Relaxed point defects in BaTe2F10 (C2/c)

Each is one defect in a periodic cell, named by the atoms that it adds and removes. Nearby atoms may have rearranged, and its site needn't be the most stable one. Unless it was free, the lattice is the bulk crystal's, which may come from another functional.

I in place of one Te atom (Ba6F60ITe11, charge -1), loosely relaxed in HSE06:
78
Lattice="-3.7163 0 9.2751 -8.5558 -7.2239 -0.0445 8.5558 -7.2239 0.0445" pbc="T T T"
F -3.01 -9.151 0.335
F 5.582 -6.76 0.291
F -2.99 -4.321 0.305
F 0.861 -10.867 0.436
F 0.864 -6.003 0.5
Te 2.501 -11.848 0.6
Te -6.058 -9.346 0.597
F 0.84 -1.211 0.556
Te 2.501 -6.977 0.669
F -1.723 -11.724 1.162
F -1.713 -6.929 1.232
F -1.789 -2.106 1.239
F -7.311 -5.885 1.328
F 1.25 -8.283 1.385
F 1.321 -3.454 1.462
F 2.451 -10.946 2.31
F -4.511 -10.792 2.33
F 3.898 -8.626 2.345
F -6.012 -8.431 2.302
F -4.41 -6.125 2.324
Ba -0.944 -4.576 2.336
Ba -1.015 -14.219 2.428
Ba -0.897 -9.476 2.362
F 2.421 -6.068 2.378
F 5.107 -5.86 2.913
F -3.346 -3.673 3.113
F -3.148 -8.348 3.243
F -0.095 -6.865 3.464
F -0.062 -2.075 3.522
F -0.065 -11.751 3.578
F -2.831 -1.465 3.915
Te -4.413 -11.806 3.971
F -2.697 -10.977 4.024
Te 4.065 -9.569 4.035
Te -4.335 -7.01 4.044
F -2.658 -6.093 4.089
F 1.175 -9.062 4.267
F -7.245 -6.735 4.391
F 1.162 -4.312 4.367
F -1.752 -13.806 4.722
F -4.83 -10.07 4.895
F 3.64 -7.84 4.96
F -4.76 -5.315 4.983
F -0.97 -8.358 5.169
Te 0.681 -7.396 5.248
F -0.977 -3.513 5.228
Te 0.703 -2.599 5.303
I -8.015 -5.136 5.385
F -3.701 -12.27 5.818
F -3.563 -7.535 5.847
F -3.625 -2.786 5.776
F -8.978 -8.514 6.139
F -0.533 -6.103 6.071
F -0.38 -10.745 6.165
Ba -2.787 -0.187 6.798
F 0.751 -8.31 6.95
Ba -2.761 -9.837 6.956
F -6.208 -8.33 6.968
F 2.281 -5.925 6.959
Ba -2.762 -4.981 6.991
F -6.094 -3.454 6.955
F 0.738 -3.54 6.997
F -7.497 -5.771 7.21
F -5.058 -10.917 7.813
F -4.91 -6.174 7.944
F -1.883 -12.344 8.027
F 3.592 -8.519 7.982
F -1.898 -7.533 8.129
F -1.946 -2.676 8.104
F -4.543 -13.167 8.679
Te -6.176 -7.446 8.695
Te 2.348 -5.037 8.679
Te -6.185 -2.611 8.671
F -4.548 -8.45 8.794
F -4.527 -3.566 8.833
F -0.66 -10.14 9.005
F -9.261 -7.647 8.956
F -0.665 -5.293 9.008

I in place of one Te atom (Ba6F60ITe11, charge -2, atomic moments summing to 0.8 μB), loosely relaxed in HSE06:
78
Lattice="-3.7163 0 9.2751 -8.5558 -7.2239 -0.0445 8.5558 -7.2239 0.0445" pbc="T T T"
F 5.508 -6.801 0.171
F 0.91 -10.893 0.407
F -3.082 -9.455 0.503
F 0.838 -6.055 0.495
Te 2.581 -11.821 0.578
Te -6.027 -9.468 0.645
F -3.09 -3.997 0.569
F 0.892 -1.288 0.604
Te 2.489 -7.015 0.662
F -1.975 -6.799 0.998
F -1.787 -11.857 1.084
F -7.201 -5.934 1.213
F 1.243 -8.328 1.343
F -1.741 -1.891 1.257
F 1.283 -3.529 1.523
Ba -1.057 -9.482 2.147
F 2.518 -10.93 2.29
F -5.943 -8.52 2.332
Ba -1.031 -4.592 2.291
F -4.62 -10.943 2.408
F 3.947 -8.594 2.386
F -4.478 -6.1 2.391
F 2.414 -6.137 2.388
Ba -0.889 -14.077 2.509
F 5.157 -5.921 3.06
F -0.274 -11.641 3.223
F -3.187 -8.337 3.262
F -0.205 -6.885 3.34
F -3.296 -3.608 3.254
F -0.1 -2.055 3.514
F -2.843 -1.372 4.04
Te -4.44 -11.895 4.069
F -2.787 -10.958 4.079
Te 4.064 -9.507 4.096
Te -4.369 -7.016 4.085
F -7.072 -6.445 4.068
F -2.694 -6.08 4.085
F 1.203 -8.987 4.168
F 1.125 -4.357 4.311
F -1.527 -13.773 4.879
F -4.917 -10.168 4.971
F 3.611 -7.79 5.015
F -0.966 -8.382 5.113
Te 0.642 -7.363 5.126
F -4.741 -5.329 5.078
F -0.972 -3.528 5.225
I -7.759 -4.925 5.272
Te 0.717 -2.628 5.251
F -3.66 -2.776 5.842
F -3.642 -12.327 5.875
F -3.507 -7.548 5.854
F -0.599 -6.114 6.014
F -0.309 -10.733 6.219
F -8.924 -8.575 6.17
F -6.197 -8.007 6.521
F 0.828 -8.264 6.818
F 2.286 -5.91 6.838
Ba -2.716 -9.861 6.946
Ba -2.665 -0.193 6.872
Ba -2.808 -5.021 7.01
F 0.802 -3.55 6.955
F -6.188 -3.481 7.134
F -5.043 -10.941 7.788
F -5.033 -6.18 7.898
F -1.806 -12.342 8.007
F 3.685 -8.544 7.952
F -1.87 -7.531 8.1
F -1.945 -2.796 8.143
F -7.485 -5.949 8.183
Te -6.296 -7.512 8.47
F -4.575 -13.216 8.591
Te 2.324 -5.063 8.598
F -4.538 -8.493 8.651
Te -6.195 -2.454 8.754
F -9.235 -7.819 8.95
F -0.65 -10.078 8.969
F -0.698 -5.308 9.027
F -4.605 -3.538 8.955

I in place of one Te atom (Ba6F60ITe11, charge -3), loosely relaxed in HSE06:
78
Lattice="-3.7163 0 9.2751 -8.5558 -7.2239 -0.0445 8.5558 -7.2239 0.0445" pbc="T T T"
F 0.978 -10.906 0.396
F 0.842 -6.049 0.524
F 0.961 -1.285 0.527
Te -5.983 -9.511 0.598
F -3.134 -9.236 0.557
Te 2.654 -11.808 0.651
F -3.043 -3.843 0.694
Te 2.532 -6.935 0.772
F -1.935 -11.754 0.942
F -1.938 -6.821 1.02
F -7.097 -5.981 1.246
F -1.702 -1.717 1.183
F 1.318 -8.332 1.336
F 1.286 -3.521 1.478
Ba -1.007 -9.447 2.137
F -5.88 -8.5 2.24
Ba -0.999 -4.575 2.314
F 2.531 -10.895 2.361
F 3.981 -8.631 2.446
Ba -0.862 -13.938 2.49
F 2.254 -6.16 2.523
F -4.482 -6.138 2.485
F 4.969 -5.851 2.452
F -4.702 -10.946 2.579
F -0.186 -11.597 2.777
F -3.298 -3.693 3.309
F -3.141 -8.354 3.351
F -0.26 -6.904 3.366
F -0.119 -2.097 3.381
F -2.579 -11.036 3.941
Te -4.144 -12.078 4.067
Te 4.086 -9.567 4.141
F 1.226 -8.982 4.149
F -2.795 -1.474 4.074
Te -4.371 -7.076 4.163
F -2.705 -6.104 4.178
F -7.328 -7.005 4.282
F 1.158 -4.305 4.299
F -2.554 -13.455 4.491
F -4.738 -10.329 4.97
F 3.651 -7.838 5.047
Te 0.689 -7.358 5.11
F -4.798 -5.39 5.105
Te 0.728 -2.546 5.143
F -0.906 -8.391 5.187
F -0.941 -3.519 5.162
I -8.067 -5.358 5.469
F -9.056 -8.467 5.893
F -3.486 -7.554 5.938
F -3.642 -2.83 5.885
F -0.516 -6.109 6.069
F -3.523 -12.125 6.154
F -0.395 -10.938 6.347
F -6.129 -8.144 6.533
F 2.403 -5.822 6.682
F 0.963 -8.265 6.782
F 0.777 -3.359 6.913
Ba -2.695 -0.108 6.897
Ba -2.692 -9.853 7.025
Ba -2.788 -5.057 7.015
F -6.173 -3.493 7.16
F -5.111 -10.826 7.831
F 3.723 -8.52 7.895
F -5.058 -6.133 7.904
F -1.704 -12.446 8.13
F -1.921 -2.845 8.105
F -1.735 -7.48 8.187
Te -6.292 -7.499 8.515
Te 2.279 -5.032 8.472
F -4.596 -13.153 8.567
F -4.52 -8.448 8.735
F -7.495 -5.896 8.658
Te -6.173 -2.403 8.732
F -9.177 -7.931 8.794
F -0.584 -10.073 8.998
F -4.591 -3.49 8.981
F -0.709 -5.212 9.124
F 1.754 -6.817 9.198

La in place of one Ba atom (Ba5F60LaTe12, charge +1), loosely relaxed in r2SCAN+rVV10:
78
Lattice="-3.7163 0 9.2751 -8.5558 -7.2239 -0.0445 8.5558 -7.2239 0.0445" pbc="T T T"
F -2.984 -9.217 0.282
F 0.805 -10.867 0.513
F 5.551 -6.748 0.501
F 0.862 -6.028 0.51
F -3.065 -4.222 0.472
Te 2.437 -11.864 0.641
Te -6.069 -9.401 0.603
Te 2.521 -7.003 0.587
F 0.817 -1.204 0.604
F -1.795 -6.96 1.163
F -1.669 -11.863 1.252
F -1.701 -1.754 1.257
F 1.317 -8.305 1.413
F -7.463 -5.945 1.378
F 1.286 -3.476 1.475
La -0.919 -14.205 2.341
F -4.321 -10.937 2.267
F 2.454 -10.932 2.348
Ba -0.932 -9.433 2.297
F -5.99 -8.508 2.326
F 4.151 -8.5 2.298
F -4.453 -6.076 2.339
F 2.585 -6.072 2.293
Ba -0.934 -4.68 2.318
F -3.161 -8.298 3.223
F 5.586 -5.955 3.213
F -3.144 -3.473 3.171
F -0.172 -11.821 3.355
F -0.145 -1.762 3.412
F -0.09 -6.985 3.457
Te -4.297 -11.867 3.976
Te 4.205 -9.394 4.021
Te -4.384 -7.008 4.043
F -7.376 -6.707 4.049
F -2.679 -1.199 4.047
F -2.66 -10.877 4.085
F -2.735 -6.018 4.125
F 1.186 -4.249 4.194
F 1.12 -9.237 4.368
F -4.865 -10.214 4.92
F 3.715 -7.673 4.946
F -0.967 -13.367 4.999
F -4.916 -5.308 5.001
F -0.975 -3.497 5.001
Te -7.904 -5.069 5.118
F -1.036 -8.442 5.18
Te 0.694 -2.579 5.204
Te 0.637 -7.505 5.285
F -3.557 -12.37 5.795
F -3.597 -7.523 5.845
F -3.57 -2.692 5.784
F -0.634 -11.098 5.996
F -0.557 -6.133 6.009
F -9.049 -8.585 6.116
F -7.838 -6.069 6.765
F 0.756 -3.589 6.832
F -6.18 -8.422 6.891
Ba -2.792 -9.837 6.951
F 0.609 -8.398 7.024
Ba -2.793 -5.01 6.951
Ba -2.792 -0.228 6.952
F 2.271 -6.039 7.072
F -6.384 -3.58 7.119
F 3.466 -8.589 7.793
F -4.963 -11.061 7.886
F -5.032 -6.126 7.886
F -2.002 -12.368 8.091
F -1.981 -7.526 8.065
F -2.036 -2.69 8.123
Te -6.221 -7.5 8.614
F -4.542 -8.425 8.739
Te 2.344 -5.086 8.749
Te -6.281 -2.555 8.739
F -4.581 -13.347 8.82
F -9.302 -7.68 8.949
F -0.684 -5.3 8.903
F -4.62 -3.491 8.923
F -0.701 -10.214 8.97

La in place of one Ba atom (Ba5F60LaTe12, charge -1), loosely relaxed in r2SCAN+rVV10:
78
Lattice="-3.7163 0 9.2751 -8.5558 -7.2239 -0.0445 8.5558 -7.2239 0.0445" pbc="T T T"
F 5.567 -6.783 0.217
F -2.96 -9.273 0.338
F 0.841 -10.864 0.42
F 0.87 -6.01 0.478
F -3.057 -4.059 0.524
Te 2.499 -11.838 0.583
Te -6.039 -9.407 0.593
Te 2.51 -7.002 0.619
F 0.853 -1.231 0.618
F -1.602 -11.916 1.214
F -1.746 -6.905 1.222
F 1.249 -8.299 1.346
F -7.364 -5.921 1.29
F -1.722 -1.711 1.32
F 1.321 -3.511 1.46
F 2.396 -10.968 2.312
F -4.469 -10.912 2.271
Ba -0.905 -9.52 2.345
F -5.958 -8.536 2.323
F -4.452 -6.137 2.309
F 2.478 -6.093 2.34
Ba -1.006 -4.557 2.342
F 3.84 -8.682 2.371
La -0.776 -14.128 2.537
F 5.276 -5.938 2.882
F -3.202 -8.394 3.236
F -3.413 -3.727 3.201
F -0.097 -6.852 3.389
F -0.15 -1.999 3.422
F -0.208 -11.89 3.54
Te -4.36 -11.913 3.93
F -2.686 -10.988 3.99
Te -4.376 -7.024 4.04
F -7.474 -6.924 4.042
F -2.667 -6.138 4.05
F -2.899 -1.517 3.965
Te 3.986 -9.601 4.09
F 1.142 -9.049 4.215
F 1.14 -4.287 4.252
F -1.643 -14.058 4.509
F -4.842 -10.21 4.897
F 3.602 -7.823 4.988
F -4.735 -5.328 5.015
F -1.008 -8.3 5.122
Te 0.67 -7.368 5.193
F -0.968 -3.457 5.18
Te 0.739 -2.559 5.215
Te -8.041 -5.193 5.523
F -3.563 -12.382 5.752
F -3.566 -7.544 5.843
F -3.691 -2.794 5.856
F -0.539 -6.037 6.003
F -0.386 -10.683 6.089
F -8.899 -8.521 6.184
Ba -2.696 -0.227 6.796
Ba -2.725 -9.843 6.893
F -6.161 -8.281 6.873
F 0.715 -8.264 6.922
F 2.304 -5.893 6.93
F 0.838 -3.531 6.891
Ba -2.783 -5.009 6.985
F -6.213 -3.418 7.148
F -7.533 -5.779 7.528
F -4.955 -10.952 7.808
F 3.608 -8.47 7.9
F -1.918 -12.334 8.02
F -4.957 -6.134 7.972
F -1.914 -7.522 8.062
F -1.999 -2.685 8.093
F -4.51 -13.238 8.645
Te -6.206 -7.466 8.661
Te 2.4 -5.047 8.669
F -4.532 -8.44 8.763
Te -6.213 -2.418 8.766
F -0.677 -10.128 8.972
F -9.273 -7.683 8.958
F -0.656 -5.296 8.952
F -4.576 -3.411 9.007

La in place of one Ba atom (Ba5F60LaTe12, atomic moments summing to 0.7 μB), loosely relaxed in r2SCAN+rVV10:
78
Lattice="-3.7163 0 9.2751 -8.5558 -7.2239 -0.0445 8.5558 -7.2239 0.0445" pbc="T T T"
F -2.952 -9.226 0.311
F 5.56 -6.805 0.294
F 0.811 -10.884 0.452
F 0.856 -6.029 0.49
F -3.063 -4.158 0.488
Te 2.446 -11.883 0.601
Te -6.058 -9.393 0.599
Te 2.511 -7.001 0.604
F 0.829 -1.23 0.625
F -1.764 -6.935 1.203
F -1.637 -11.946 1.251
F -1.732 -1.756 1.315
F 1.285 -8.319 1.365
F -7.443 -5.939 1.352
F 1.326 -3.506 1.471
F -4.404 -10.931 2.247
F 2.437 -10.958 2.31
Ba -0.916 -9.481 2.313
F 4.001 -8.609 2.303
F -5.965 -8.527 2.333
F -4.442 -6.112 2.318
F 2.504 -6.096 2.328
Ba -0.95 -4.6 2.333
La -0.884 -14.159 2.562
F 5.333 -5.988 3.011
F -3.172 -8.356 3.229
F -3.259 -3.596 3.2
F -0.141 -11.815 3.444
F -0.101 -6.914 3.413
F -0.131 -1.902 3.46
Te -4.359 -11.884 3.942
F -2.676 -10.975 4.012
Te 4.093 -9.494 4.037
Te -4.375 -7.025 4.032
F -2.8 -1.332 3.993
F -7.355 -6.785 4.057
F -2.701 -6.078 4.089
F 1.148 -9.131 4.271
F 1.149 -4.272 4.256
F -1.402 -13.828 4.711
F -4.843 -10.182 4.889
F 3.635 -7.751 4.95
F -4.841 -5.314 4.991
F -1.013 -8.375 5.141
Te 0.655 -7.428 5.227
F -0.97 -3.459 5.16
Te -7.871 -5.072 5.294
Te 0.728 -2.567 5.254
F -3.597 -12.37 5.762
F -3.583 -7.523 5.847
F -3.644 -2.74 5.805
F -0.494 -10.856 6.04
F -0.552 -6.086 6.004
F -8.922 -8.531 6.211
Ba -2.752 -0.239 6.845
Ba -2.774 -9.84 6.923
F -6.15 -8.346 6.899
F 0.81 -3.559 6.912
F 0.68 -8.335 6.954
F 2.269 -5.935 6.967
Ba -2.791 -5.002 6.968
F -7.664 -5.875 7.14
F -6.274 -3.488 7.131
F -4.979 -10.974 7.859
F 3.539 -8.52 7.874
F -5.006 -6.102 7.943
F -1.965 -12.366 8.027
F -1.936 -7.525 8.06
F -2.019 -2.684 8.106
F -4.538 -13.276 8.676
Te -6.203 -7.477 8.655
Te 2.373 -5.082 8.7
F -4.522 -8.406 8.755
Te -6.242 -2.484 8.771
F -0.677 -5.293 8.938
F -0.692 -10.203 8.964
F -9.302 -7.657 8.971
F -4.596 -3.452 8.976

La in place of one Ba atom (Ba5F60LaTe12, charge +1), loosely relaxed in HSE06:
78
Lattice="-3.7163 0 9.2751 -8.5558 -7.2239 -0.0445 8.5558 -7.2239 0.0445" pbc="T T T"
F -2.993 -9.201 0.264
F 0.816 -10.866 0.525
F 5.546 -6.731 0.487
F 0.874 -6.019 0.519
F -3.072 -4.201 0.454
Te -6.066 -9.402 0.615
Te 2.515 -6.998 0.602
F 0.833 -1.205 0.615
Te 2.432 -11.865 0.658
F -1.8 -6.943 1.14
F -1.679 -11.858 1.227
F -1.714 -1.75 1.235
F 1.308 -8.291 1.419
F -7.471 -5.938 1.39
F 1.29 -3.464 1.487
La -0.919 -14.22 2.334
F -4.33 -10.94 2.263
Ba -0.935 -9.426 2.3
F -5.973 -8.507 2.324
F 4.135 -8.501 2.301
F -4.457 -6.079 2.332
F 2.589 -6.077 2.301
Ba -0.93 -4.68 2.32
F 2.462 -10.935 2.352
F -3.154 -8.285 3.215
F 5.595 -5.948 3.202
F -3.146 -3.46 3.161
F -0.167 -11.822 3.379
F -0.132 -1.756 3.429
F -0.081 -6.968 3.48
Te -4.292 -11.867 3.956
Te 4.201 -9.395 4.014
Te -4.377 -7.005 4.026
F -2.694 -1.201 4.034
F -2.672 -10.878 4.076
F -7.377 -6.693 4.07
F -2.746 -6.009 4.116
F 1.196 -4.227 4.213
F 1.128 -9.218 4.38
F -4.878 -10.233 4.892
F 3.708 -7.69 4.93
F -0.956 -13.369 5.017
F -4.925 -5.328 4.979
F -0.961 -3.496 5.016
Te -7.905 -5.072 5.136
F -1.026 -8.447 5.185
Te 0.692 -2.574 5.211
Te 0.629 -7.507 5.29
F -3.571 -12.376 5.768
F -3.606 -7.533 5.819
F -3.58 -2.698 5.762
F -0.632 -11.112 6.008
F -0.565 -6.146 6.014
F -9.049 -8.591 6.126
F -7.827 -6.073 6.772
F 0.766 -3.586 6.832
Ba -2.788 -9.834 6.949
F -6.187 -8.416 6.894
F 0.616 -8.394 7.02
Ba -2.792 -5.005 6.952
Ba -2.794 -0.232 6.952
F 2.255 -6.038 7.067
F -6.393 -3.579 7.116
F 3.466 -8.594 7.784
F -4.967 -11.074 7.874
F -5.024 -6.141 7.88
F -1.989 -12.375 8.117
F -1.972 -7.537 8.09
F -2.023 -2.698 8.148
Te -6.215 -7.499 8.611
F -4.553 -8.432 8.732
Te 2.34 -5.089 8.736
Te -6.277 -2.554 8.723
F -4.596 -13.346 8.802
F -0.673 -5.317 8.924
F -4.633 -3.493 8.909
F -0.688 -10.232 8.999
F -9.295 -7.698 8.967

La in place of one Ba atom (Ba5F60LaTe12, atomic moments summing to 0.7 μB), loosely relaxed in HSE06:
78
Lattice="-3.7163 0 9.2751 -8.5558 -7.2239 -0.0445 8.5558 -7.2239 0.0445" pbc="T T T"
F -2.962 -9.198 0.299
F 5.546 -6.782 0.287
F 0.82 -10.887 0.464
F 0.872 -6.017 0.497
F -3.045 -4.128 0.483
Te 2.435 -11.892 0.614
Te -6.061 -9.394 0.602
Te 2.505 -7 0.612
F 0.847 -1.225 0.635
F -1.648 -11.94 1.234
F -1.763 -6.917 1.181
F -1.724 -1.73 1.3
F 1.271 -8.303 1.37
F -7.463 -5.927 1.36
F 1.327 -3.486 1.489
F 2.439 -10.974 2.315
F -4.418 -10.927 2.254
Ba -0.915 -9.484 2.314
F 3.979 -8.613 2.302
F -5.946 -8.521 2.322
F -4.443 -6.123 2.314
F 2.52 -6.102 2.33
Ba -0.948 -4.602 2.332
La -0.876 -14.154 2.58
F 5.355 -5.974 3.02
F -3.153 -8.344 3.225
F -3.263 -3.59 3.177
F -0.095 -6.903 3.441
F -0.147 -11.813 3.469
F -0.124 -1.872 3.482
Te -4.356 -11.885 3.928
F -2.684 -10.975 4.005
Te 4.093 -9.501 4.017
Te -4.363 -7.029 4.02
F -2.811 -1.343 3.966
F -7.361 -6.742 4.075
F -2.71 -6.071 4.086
F 1.149 -9.116 4.295
F 1.155 -4.246 4.268
F -1.391 -13.835 4.703
F -4.848 -10.204 4.87
F 3.636 -7.78 4.928
F -4.849 -5.343 4.975
F -1.005 -8.391 5.151
Te 0.644 -7.431 5.245
F -0.962 -3.459 5.158
Te -7.864 -5.059 5.3
Te 0.721 -2.567 5.262
F -3.61 -12.385 5.738
F -3.592 -7.547 5.826
F -3.649 -2.757 5.771
F -0.572 -6.104 6.008
F -0.496 -10.888 6.06
F -8.941 -8.547 6.214
Ba -2.764 -0.244 6.838
Ba -2.774 -9.844 6.928
F -6.174 -8.337 6.903
F 0.821 -3.551 6.903
F 0.68 -8.333 6.96
F 2.247 -5.939 6.975
Ba -2.795 -4.999 6.964
F -7.65 -5.862 7.116
F -6.28 -3.468 7.146
F -4.983 -10.989 7.845
F 3.549 -8.526 7.866
F -4.989 -6.112 7.936
F -1.953 -12.378 8.045
F -1.934 -7.542 8.083
F -2.013 -2.693 8.123
Te -6.192 -7.47 8.647
F -4.547 -13.273 8.657
F -4.532 -8.411 8.747
Te 2.377 -5.086 8.697
Te -6.225 -2.471 8.776
F -0.688 -10.235 8.993
F -9.291 -7.683 8.972
F -0.67 -5.314 8.95
F -4.594 -3.444 8.974

La in place of one Ba atom (Ba5F60LaTe12, charge -1), relaxed in HSE06:
78
Lattice="-3.7163 0 9.2751 -8.5558 -7.2239 -0.0445 8.5558 -7.2239 0.0445" pbc="T T T"
F 5.553 -6.752 0.205
F -2.962 -9.195 0.334
F 0.845 -10.852 0.445
F 0.897 -5.996 0.486
F -3.012 -4.067 0.491
Te 2.479 -11.841 0.6
Te -6.036 -9.402 0.582
Te 2.509 -7.014 0.629
F 0.88 -1.219 0.606
F -1.632 -11.889 1.172
F -1.716 -6.923 1.226
F -7.389 -5.902 1.297
F -1.708 -1.701 1.267
F 1.221 -8.279 1.351
F 1.331 -3.478 1.467
F 2.388 -10.992 2.329
F -4.514 -10.875 2.282
F -5.916 -8.511 2.288
F -4.428 -6.161 2.311
F 2.498 -6.11 2.342
Ba -0.987 -4.567 2.34
Ba -0.874 -9.56 2.388
F 3.799 -8.69 2.355
La -0.778 -14.12 2.583
F 5.25 -5.871 2.887
F -3.418 -3.732 3.126
F -3.153 -8.373 3.253
F -0.092 -6.851 3.445
F -0.188 -2.033 3.414
F -0.251 -11.9 3.535
Te -4.386 -11.874 3.926
F -2.89 -1.536 3.871
F -2.725 -10.947 3.993
F -7.512 -6.986 4.014
Te -4.357 -7.036 4.033
Te 4.011 -9.615 4.053
F -2.675 -6.124 4.081
F 1.179 -9.038 4.241
F 1.171 -4.243 4.239
F -1.699 -14.055 4.528
F -4.868 -10.184 4.894
F 3.634 -7.868 4.968
F -4.761 -5.364 5.004
F -0.963 -8.358 5.153
Te 0.679 -7.381 5.225
F -0.944 -3.497 5.18
Te 0.718 -2.544 5.194
Te -8.065 -5.219 5.575
F -3.6 -12.368 5.728
F -3.586 -7.569 5.836
F -3.632 -2.823 5.781
F -0.551 -6.085 6.023
F -0.388 -10.764 6.198
F -8.951 -8.557 6.171
Ba -2.707 -0.208 6.799
Ba -2.739 -9.847 6.91
F 0.749 -8.275 6.939
F -6.242 -8.238 6.915
F 2.273 -5.896 6.925
F 0.887 -3.509 6.853
Ba -2.794 -5.01 6.981
F -6.13 -3.397 7.114
F -7.591 -5.654 7.514
F -4.965 -10.95 7.799
F 3.651 -8.482 7.918
F -4.963 -6.107 7.99
F -1.932 -12.332 8.052
F -1.915 -7.543 8.089
F -1.989 -2.71 8.105
F -4.53 -13.224 8.612
F -4.55 -8.42 8.729
Te -6.194 -7.445 8.697
Te 2.392 -5.046 8.652
Te -6.169 -2.434 8.75
F -9.253 -7.703 8.936
F -0.669 -10.146 9.027
F -0.627 -5.338 8.969
F -4.548 -3.426 8.999
